Relaxed structures from a DFT study of randomly placed interstitial H atoms in CoSi2 (Fm-3m); 2.9 per 100 lattice sites

They can include metastable forms, forms that only their symmetry keeps from distorting, and reference structures, such as a clean host or a free molecule. Many lattices were held, and may come from another functional. Learned potentials proposed many of the starting structures, and made any amorphous part.

A periodic cell (69 Co, 6 H and 138 Si atoms), relaxed in PBEsol with the lattice free:
213
Lattice="5.3359 -8.0262 7.9939 -10.641 -8.0033 -2.6624 7.9546 -7.9889 -10.5877" pbc="T T T"
Si -1.296 -14.764 -11.928
Co -2.692 -13.343 -10.725
Co 2.648 -13.336 -10.698
Co -0.014 -16.063 -10.567
Co 5.334 -10.639 -10.586
Si -3.999 -14.679 -9.31
Si -1.366 -14.668 -9.303
Si 1.324 -14.675 -9.279
Si 3.961 -14.659 -9.279
Si -1.362 -12.013 -9.311
Si 1.299 -11.99 -9.305
Si 3.973 -12.003 -9.29
Si 6.62 -11.996 -9.255
Si 3.954 -9.322 -9.28
Si -1.353 -17.361 -9.24
Si 1.32 -17.35 -9.22
Si 6.653 -9.344 -9.247
Co -2.681 -15.993 -7.957
Co -5.319 -13.351 -7.99
Co -0.022 -13.336 -7.991
Co 5.285 -13.329 -7.95
Co -2.67 -10.679 -7.983
Co 2.631 -10.679 -7.978
Co -0.023 -18.672 -7.904
Co 2.644 -15.982 -7.938
Co 7.949 -10.667 -7.903
Co 5.28 -8.022 -7.937
Si -6.654 -12.03 -6.666
Si -3.967 -12.039 -6.661
Si 1.297 -19.991 -6.568
Si 3.975 -19.994 -6.566
Si -1.36 -17.32 -6.603
Si 1.312 -17.319 -6.6
Si 3.963 -17.31 -6.589
Si -4.008 -14.668 -6.627
Si -1.333 -14.673 -6.636
Si 1.299 -14.65 -6.617
Si 3.965 -14.651 -6.608
Si 6.62 -14.643 -6.6
Si -1.341 -12.001 -6.638
Si 1.307 -12.008 -6.634
Si 3.958 -11.99 -6.618
Si 6.62 -12.011 -6.596
Si 9.288 -11.992 -6.569
Si 3.96 -9.359 -6.618
Si -3.974 -9.329 -6.648
Si -1.343 -9.343 -6.63
Si 1.307 -9.334 -6.635
Si 6.613 -9.331 -6.6
Si 3.958 -6.665 -6.629
Co 2.631 -18.636 -5.261
Co -0.022 -15.988 -5.282
Co 5.285 -15.964 -5.275
Co -2.654 -13.35 -5.304
Co 2.63 -13.32 -5.288
Co 7.955 -13.326 -5.263
Co -5.27 -10.714 -5.341
Co -0.015 -10.672 -5.302
Co 5.292 -10.672 -5.277
Co -2.679 -8.006 -5.292
Co 2.643 -8.012 -5.301
H 2.61 -21.374 -4.202
Si -6.555 -12.071 -4.056
Si -6.674 -9.455 -4.088
Si 1.246 -19.932 -3.957
Si 3.981 -19.928 -3.956
Si -3.979 -14.688 -3.97
Si 1.314 -14.659 -3.954
Si -3.964 -12.018 -3.969
Si -1.331 -12.009 -3.968
Si 1.31 -11.988 -3.956
Si -9.283 -9.383 -4.009
Si -3.998 -9.356 -3.979
Si 1.326 -9.351 -3.97
Si -1.339 -9.336 -3.971
Si 3.971 -9.328 -3.957
Si 6.639 -9.34 -3.958
Si -4.021 -6.687 -3.971
Si -1.316 -6.691 -3.982
Si 1.316 -6.675 -3.98
Si 3.995 -6.687 -3.984
Si 1.333 -4.025 -3.991
Si 6.494 -20.007 -3.923
Si -1.345 -17.332 -3.949
Si 1.297 -17.301 -3.937
Si 3.96 -17.303 -3.94
Si 9.374 -17.256 -3.892
Si 6.564 -17.238 -3.913
Si -1.344 -14.662 -3.947
Si 11.973 -14.686 -3.9
Si 3.957 -14.638 -3.945
Si 6.635 -14.649 -3.934
Si 9.285 -14.645 -3.935
Si 3.974 -12.007 -3.949
Si 6.625 -11.985 -3.94
Si 9.292 -12.007 -3.922
H 7.974 -18.782 -3.659
Co -7.958 -10.804 -2.672
Co -10.595 -8.052 -2.674
H -6.926 -8.12 -2.725
Co -5.454 -8.054 -2.671
Co -2.651 -5.383 -2.655
Co 2.664 -5.35 -2.663
Co -0.027 -18.654 -2.606
Co 5.283 -18.642 -2.601
Co -2.666 -16.001 -2.608
Co 2.64 -15.983 -2.615
Co 7.966 -15.989 -2.603
Co -5.292 -13.35 -2.633
Co -0.012 -13.328 -2.622
Co 5.303 -13.327 -2.611
Co 10.616 -13.346 -2.586
Co -2.668 -10.666 -2.639
Co 2.651 -10.667 -2.624
Co 7.963 -10.659 -2.612
Co 0.004 -8.015 -2.643
Co 5.314 -8.004 -2.631
H -5.284 -5.182 -1.576
Si -3.951 -6.785 -1.358
Si 1.266 -4.041 -1.393
Si 1.324 -20.023 -1.322
Si -1.34 -17.328 -1.285
Si 1.335 -17.347 -1.293
Si 3.962 -17.316 -1.284
Si 6.642 -17.339 -1.279
Si 11.892 -14.778 -1.307
Si -3.983 -14.668 -1.283
Si -1.319 -14.675 -1.291
Si 3.988 -14.672 -1.283
Si 6.624 -14.663 -1.281
Si 9.292 -14.684 -1.263
Si 1.322 -14.65 -1.291
Si -3.956 -12.022 -1.302
Si -1.33 -11.991 -1.298
Si 1.333 -12.009 -1.294
Si 3.977 -11.991 -1.288
Si 6.641 -12.005 -1.284
Si 9.275 -11.995 -1.277
Si -9.297 -9.402 -1.335
Si -4.014 -9.363 -1.316
Si -1.315 -9.354 -1.312
Si 1.33 -9.329 -1.299
Si 3.99 -9.341 -1.297
Si 6.636 -9.325 -1.285
Si -6.718 -6.699 -1.283
Si -1.32 -6.691 -1.313
Si 1.339 -6.683 -1.317
Si 3.992 -6.671 -1.306
Si -3.826 -3.991 -1.33
Si -1.302 -4.03 -1.32
Si -6.564 -12.051 -1.236
Si -6.653 -9.471 -1.243
Co 0.024 -16.003 0.042
Co 5.31 -16.013 0.047
Co 2.662 -13.334 0.041
Co 7.968 -13.346 0.046
Co 0.01 -10.667 0.029
Co 5.313 -10.666 0.042
Co -2.659 -8.037 0.009
Co 2.663 -7.994 0.03
Co -0.002 -5.356 0.019
H 2.676 -4.272 0.015
Co -2.642 -13.331 0.051
Co -5.277 -10.702 0.065
H -2.643 -16.033 1.103
Si -1.229 -17.445 1.315
Si -4.041 -14.619 1.349
Si -1.241 -14.601 1.344
Si -1.325 -6.697 1.342
Si 1.356 -14.675 1.377
Si 3.979 -14.683 1.367
Si 6.655 -14.697 1.37
Si -6.637 -12.022 1.382
Si -3.962 -12.004 1.396
Si -1.306 -11.989 1.369
Si 1.339 -11.991 1.358
Si 3.994 -12.01 1.374
Si 6.637 -12.011 1.359
Si 9.316 -12.029 1.361
Si -3.96 -9.353 1.369
Si 6.654 -9.351 1.369
Si -1.322 -9.338 1.359
Si 1.341 -9.341 1.362
Si 3.981 -9.336 1.364
Si 1.331 -6.673 1.362
Si 4 -6.678 1.358
Si 1.273 -4.044 1.412
Co -2.631 -16.053 2.573
Co 5.323 -13.361 2.685
Co -5.315 -13.34 2.722
Co 0.039 -13.304 2.72
Co -2.627 -10.672 2.721
Co 2.655 -10.673 2.705
Co 7.987 -10.701 2.69
Co 0.007 -8.013 2.695
Co 5.317 -8.005 2.695
Co 2.671 -5.335 2.695
Si -1.336 -14.636 3.934
Si -3.971 -14.716 3.981
Si -1.307 -11.988 4.047
Si 3.984 -12.036 4.007
Si 6.584 -9.424 3.986
Si -1.307 -9.336 4.04
Si 1.33 -9.337 4.034
Si 3.989 -9.348 4.018
Si 1.339 -6.676 4.013
Si 3.996 -6.66 4.02
Si 1.356 -12.002 4.055
Co -2.663 -13.379 5.33
Co 5.309 -10.711 5.331
Co 2.689 -7.99 5.336
Co 0.019 -10.656 5.462
Si 4.017 -9.351 6.65

A periodic cell (69 Co, 6 H and 138 Si atoms), relaxed in PBEsol with the lattice free:
213
Lattice="7.9638 8.024 -5.3444 -10.5886 8.0024 -2.6601 -0.0069 7.9958 13.3082" pbc="T T T"
Si -3.944 14.699 -6.66
Si -1.319 14.763 -6.588
Co 0.042 10.685 -5.309
Co -2.623 13.37 -5.304
Si 3.978 6.683 -3.999
Si -3.973 9.342 -3.995
Si 1.343 9.338 -3.992
Si 3.98 9.331 -4.005
Si 6.634 9.347 -3.994
Si -1.306 9.359 -3.987
Si -6.625 12.005 -4.009
Si -3.957 12.02 -4.002
Si -1.307 12.015 -3.983
Si 1.365 12.026 -4.013
Si 3.988 12.015 -4.018
Si -3.957 14.694 -3.978
Si -1.299 14.703 -3.973
Si 1.352 14.678 -4.012
Co 2.636 5.344 -2.674
Co -10.58 8.015 -2.65
Co -5.289 7.984 -2.666
Co 0.005 8.016 -2.661
Co 5.315 8.012 -2.66
Co -7.937 10.669 -2.668
Co -2.642 10.677 -2.675
Co 2.668 10.682 -2.679
Co -5.306 13.34 -2.69
Co 0.033 13.337 -2.687
Co -2.63 16.027 -2.575
Si 3.969 6.684 -1.352
Si -6.612 12.007 -1.36
Si -3.973 11.997 -1.355
Si 3.98 12.04 -1.379
Si 1.353 14.693 -1.37
Si -1.31 3.916 -1.256
Si -3.957 3.991 -1.337
Si 1.323 4.003 -1.338
Si -6.628 6.673 -1.328
Si -3.951 6.66 -1.338
Si -1.301 6.734 -1.267
Si 1.321 6.67 -1.329
Si -6.617 9.324 -1.337
Si -3.96 9.33 -1.35
Si 3.982 9.349 -1.346
Si -9.253 9.355 -1.324
Si -1.327 9.35 -1.332
Si 1.334 9.359 -1.345
Si 6.643 9.35 -1.336
Si -1.315 12.007 -1.347
Si 1.333 12.003 -1.348
Si -4.032 14.621 -1.337
Si -1.25 14.606 -1.328
Si -4.011 17.449 -1.344
Si -1.23 17.432 -1.344
H -2.629 16.005 -1.103
Co -2.666 2.635 0.017
Co -5.287 5.333 -0.024
Co -0.004 5.328 0.011
Co -7.936 8.018 0.034
Co -2.651 8.017 0.008
Co 2.648 8.023 -0.017
Co -5.277 10.66 -0.031
Co 0 10.678 -0.014
Co 5.3 10.722 -0.05
Co -2.66 13.334 -0.017
Co 2.644 13.365 -0.037
Co 0.029 16.015 -0.033
Co -5.285 16.059 -0.041
Co -2.605 18.724 -0.032
Si -6.618 11.954 1.241
Si 3.909 12.009 1.243
Si 6.71 12.038 1.231
Si -6.622 14.761 1.248
Si -1.324 3.986 1.342
Si 1.326 3.996 1.333
Si -3.967 6.665 1.319
Si -1.324 6.671 1.341
Si 1.323 6.686 1.318
Si 3.966 6.69 1.297
Si -6.593 9.336 1.33
Si -3.974 9.339 1.328
Si 1.319 9.346 1.321
Si -1.325 9.355 1.329
Si 3.966 9.376 1.295
Si -9.239 12.013 1.314
Si -3.982 12.013 1.323
Si -1.337 11.998 1.317
Si 1.319 12.019 1.3
Si -3.99 14.68 1.305
Si -1.313 14.682 1.285
Si 1.327 14.673 1.314
Si 3.987 14.665 1.318
Si 1.359 17.334 1.309
Si -3.955 17.385 1.3
Si -1.3 17.351 1.289
Si -1.268 20.046 1.294
Si -9.267 9.336 1.363
Co 2.664 5.351 2.632
Co 2.64 10.697 2.647
H 5.278 11.784 2.65
Co 0.001 13.332 2.628
Co 5.308 13.255 2.641
Co -5.378 13.356 2.644
Co -2.648 16.016 2.61
Co 0.048 18.683 2.612
Co -2.599 21.378 2.646
Co 0.006 2.657 2.681
Co -2.646 5.335 2.65
Co -5.282 7.996 2.655
Co -0.001 8.016 2.655
Co -7.904 10.684 2.65
Co -2.665 10.679 2.66
H -6.849 13.335 2.659
Co 2.653 15.984 2.664
Si -1.353 14.606 3.902
Si -1.323 17.406 3.896
Si -1.302 19.971 3.908
Si -1.316 4.014 3.98
Si -3.971 6.656 3.989
Si -1.315 6.67 3.982
Si 1.346 6.693 3.973
Si -6.597 9.318 3.991
Si -3.956 9.322 3.996
Si -1.339 9.328 3.992
Si 1.324 9.352 3.98
Si 3.982 9.381 3.982
Si -9.228 12.033 3.986
Si -3.995 12.007 3.979
Si -1.326 11.994 3.977
Si 1.301 12.011 3.986
Si 6.706 12.013 4.041
Si -3.973 14.683 3.965
Si 1.301 14.678 3.984
Si 3.978 14.652 3.981
Si 6.632 14.67 3.961
Si -6.614 14.76 4.049
Si 1.322 17.332 3.981
Si -6.597 17.373 3.987
Si -3.949 17.359 3.978
Si -3.945 20.041 3.989
Si -6.603 11.945 4.058
Si 3.907 12.015 4.052
Co 0.042 5.357 5.297
Co -2.648 7.968 5.332
Co 2.668 8.038 5.312
Co -5.272 10.644 5.339
Co -0.009 10.667 5.316
Co 5.314 10.706 5.323
Co -2.665 13.33 5.303
Co -7.905 13.357 5.328
Co 2.617 13.362 5.333
Co -5.251 16.035 5.327
H -1.573 15.985 5.305
Co -0.102 16.013 5.304
Co 5.3 15.993 5.298
Co -2.613 18.699 5.309
Co 2.645 18.684 5.306
H -1.545 21.379 5.309
Co -0.073 21.365 5.312
Si 1.351 6.686 6.642
Si -1.327 9.32 6.643
Si -1.343 11.981 6.636
Si 1.316 12.001 6.647
Si -9.249 14.677 6.643
Si 1.29 14.683 6.647
Si 3.976 14.678 6.645
Si 6.638 14.682 6.643
Si 1.316 17.338 6.63
Si 3.972 17.332 6.634
Si -6.602 17.359 6.642
Si -3.95 17.372 6.649
Si 1.322 20.023 6.635
Si -1.326 6.641 6.658
Si -3.981 9.291 6.665
Si 1.319 9.341 6.653
Si -6.594 12.006 6.664
Si -3.972 11.999 6.659
Si 3.972 12.028 6.664
Si -1.348 14.598 6.696
Si -6.585 14.686 6.665
Si -3.968 14.669 6.659
Si -1.326 17.404 6.711
Si -3.953 20.025 6.656
Si -1.316 19.98 6.718
Co -0.004 7.983 7.976
Co -2.668 10.634 7.974
Co 2.649 10.68 7.976
Co -5.284 13.337 8.011
Co -0.009 13.317 7.985
Co 5.316 13.356 7.982
Co -7.915 16.03 7.964
Co -2.648 16.02 7.979
Co 2.635 16.003 7.963
Co -5.284 18.689 7.978
Si -1.316 11.915 9.247
Si -3.988 9.317 9.32
Si -1.336 9.299 9.316
Si 1.327 9.335 9.297
Si -6.633 12.008 9.325
Si -3.963 11.988 9.329
Si 1.315 11.988 9.317
Si 3.976 12.02 9.306
Si -6.635 14.663 9.322
Si -3.948 14.662 9.326
Si -1.311 14.732 9.269
Si 1.316 14.673 9.303
Si -9.264 14.756 9.253
Si -6.602 17.346 9.313
Co -0.012 10.641 10.645
Co -2.554 13.318 10.652
H -1.082 13.301 10.654
Si -1.342 9.307 11.974
Si 1.327 9.337 11.975

A periodic cell (69 Co, 6 H and 138 Si atoms), relaxed in PBEsol with the lattice free:
213
Lattice="10.6205 -2.6755 8.0159 2.6376 13.2688 -0.0128 -5.3234 2.6507 13.3693" pbc="T T T"
Si 1.312 3.943 1.309
Si 1.317 6.62 1.315
Si 1.316 9.287 1.321
Si 3.962 11.947 1.34
Si 1.259 1.306 1.413
Co 2.631 5.274 2.642
Co 2.655 0.018 2.703
Co -0.048 2.639 2.678
Co 5.289 7.949 2.657
Co 2.619 10.617 2.676
Si 4.039 3.989 3.932
Si -1.343 1.321 4.036
Si 1.32 1.339 4.04
Si 3.982 1.349 4.031
Si 1.251 3.985 3.95
Si 1.306 6.611 3.993
Si 3.961 6.622 3.995
Si 6.629 6.623 3.98
Si 1.29 9.292 4.009
Si 3.949 9.273 3.989
Si 6.618 9.287 3.971
Si 1.291 11.938 4.017
Si 6.618 11.926 3.987
Si 3.948 11.951 4
Co 5.288 -0.009 5.348
Co 5.31 5.302 5.331
Co 2.615 7.946 5.33
Co 7.966 7.96 5.293
Co -0.119 10.613 5.344
Co 5.266 10.616 5.309
Co 2.652 2.748 5.354
H 2.663 4.218 5.371
Co -0.021 5.292 5.367
Co 2.625 13.27 5.351
Si 6.546 9.255 6.576
Si 9.342 9.261 6.593
Si 6.599 -1.363 6.671
Si -1.348 1.316 6.703
Si 1.328 1.334 6.689
Si 3.976 1.335 6.684
Si 6.631 1.314 6.669
Si 9.268 1.298 6.654
Si -1.353 3.967 6.71
Si 6.643 3.969 6.665
Si 9.281 3.955 6.668
Si -1.339 6.621 6.702
Si 1.321 6.619 6.695
Si 3.961 6.621 6.664
Si 6.625 6.647 6.653
Si 9.282 6.631 6.652
Si 1.285 9.281 6.67
Si 3.936 9.287 6.663
Si 1.281 11.942 6.678
Si 3.953 11.931 6.669
Si 6.612 11.914 6.666
Si 1.253 3.983 6.764
Si 4.06 3.987 6.756
Co 10.615 -2.667 8.014
Co 2.66 -0.012 8.008
Co 7.928 -0.046 7.987
Co -0.02 2.627 8.044
Co 5.34 2.629 8.038
Co 10.609 2.605 7.993
Co 2.66 5.288 8.03
Co 7.945 5.325 7.985
Co 0.005 7.939 8.044
Co 5.272 7.96 7.994
Co 10.617 7.954 7.999
H 7.918 9.023 7.983
Co 7.929 10.494 7.995
Co 2.612 10.613 7.998
Co -0.037 13.273 8.038
Si 9.265 -1.359 9.332
Si 9.288 1.228 9.268
Si 9.298 4.021 9.256
Si 6.616 6.63 9.33
Si 9.284 6.636 9.327
Si 3.941 9.288 9.335
Si 11.944 9.273 9.347
Si 3.95 11.94 9.337
Si 6.616 11.914 9.329
Si 9.257 11.902 9.323
Si -1.342 1.319 9.379
Si 1.323 1.304 9.359
Si 3.985 1.313 9.353
Si 6.657 1.304 9.358
Si -1.341 3.978 9.353
Si 1.328 3.966 9.368
Si 3.988 3.961 9.365
Si 6.665 3.965 9.354
Si -1.334 6.624 9.369
Si 1.335 6.622 9.36
Si 3.981 6.625 9.359
Si -1.339 9.272 9.386
Si 1.312 9.286 9.369
Si 6.54 9.264 9.408
Si 9.34 9.261 9.388
Si -1.348 11.935 9.387
Si 1.298 11.932 9.355
Co 5.318 -0.024 10.673
Co 2.657 2.638 10.685
Co 8.061 2.633 10.683
H 9.531 2.623 10.654
Co -2.672 2.659 10.689
Co 0.009 5.306 10.684
Co 5.327 5.284 10.679
Co 10.614 5.276 10.66
Co -2.668 7.937 10.711
Co 2.65 7.957 10.694
Co 7.948 7.955 10.673
Co -0.015 10.609 10.709
Co 5.264 10.621 10.69
Co 10.617 10.617 10.681
Co 2.623 13.259 10.688
Si 9.258 6.56 11.937
Si -1.341 1.323 12.032
Si 1.317 1.326 12.019
Si 3.985 1.311 12.01
Si 6.647 1.309 12.015
Si -4.071 3.965 11.955
Si -1.27 3.958 11.963
Si 1.338 3.97 12.024
Si 3.988 3.968 12.019
Si 6.653 3.957 12.011
Si -1.344 6.6 12.035
Si 1.325 6.628 12.029
Si 3.981 6.613 12.004
Si 6.636 6.614 12.02
Si -1.343 9.278 12.04
Si 1.313 9.274 12.037
Si 3.965 9.282 12.033
Si 6.61 9.282 12.01
Si 9.258 9.338 11.968
Si -1.349 11.939 12.038
Si 1.307 11.937 12.044
Si 3.945 11.936 12.023
Si 6.612 11.939 12
Si 9.268 11.933 12.014
Si -1.349 14.6 12.03
Si 9.274 1.239 12.105
Si 9.309 4.006 12.095
Co 5.32 2.638 13.341
Co 5.3 7.933 13.343
Co 7.937 10.608 13.346
Co 5.276 13.279 13.331
Co 7.936 -0.037 13.393
Co -0.003 2.652 13.363
H -2.676 3.723 13.37
Co -2.674 5.195 13.368
Co 2.659 5.298 13.35
Co 7.956 5.29 13.375
Co -0.022 7.935 13.365
H 9.032 7.889 13.379
Co -2.676 10.605 13.365
Co 2.644 10.604 13.38
Co -0.028 13.28 13.374
Si 6.645 9.202 14.64
Si 6.623 12.001 14.614
Si 1.315 1.318 14.693
Si 3.976 1.335 14.688
Si 6.621 1.317 14.7
Si 1.338 3.978 14.687
Si 3.981 3.963 14.682
Si 6.629 3.959 14.702
Si -1.345 6.6 14.683
Si 1.331 6.624 14.69
Si 3.978 6.62 14.693
Si 6.621 6.604 14.702
Si -1.354 9.268 14.693
Si 1.305 9.274 14.699
Si 3.989 9.28 14.694
Si -1.36 11.944 14.705
Si 1.297 11.931 14.692
Si 3.984 11.93 14.695
Si 9.256 11.929 14.71
Si 1.303 14.601 14.707
Si -1.272 3.953 14.772
Si 9.268 6.542 14.791
Si 9.243 9.326 14.763
Co 5.29 0.001 16.037
Co 2.639 2.646 16.02
Co 7.952 2.635 16.043
Co 0.021 5.302 16.036
Co 5.296 5.288 16.03
Co 2.659 7.959 16.024
Co 5.396 10.6 16.027
Co 2.64 13.254 16.02
Co 7.949 7.924 16.061
H 6.866 10.617 16.051
Si 3.977 11.929 17.332
Si 1.309 1.331 17.369
Si 3.959 1.333 17.354
Si 6.625 1.313 17.365
Si 1.312 3.959 17.373
Si 3.959 3.974 17.359
Si 6.622 3.96 17.367
Si 1.337 6.636 17.371
Si 3.967 6.612 17.363
Si 6.623 6.588 17.388
Si 6.63 9.199 17.444
Si 3.991 9.277 17.358
Si 9.253 11.928 17.37
Si 6.637 11.997 17.436
Co 5.278 2.647 18.688
Co 2.632 5.289 18.704
Co 5.279 7.922 18.723
Co 7.938 10.596 18.723
Co 5.276 13.282 18.689
Si 3.959 1.312 20.041
Si 6.629 3.93 20.047
Si 6.617 6.598 20.046
Si 6.613 11.931 20.042
Si 6.616 9.26 20.057
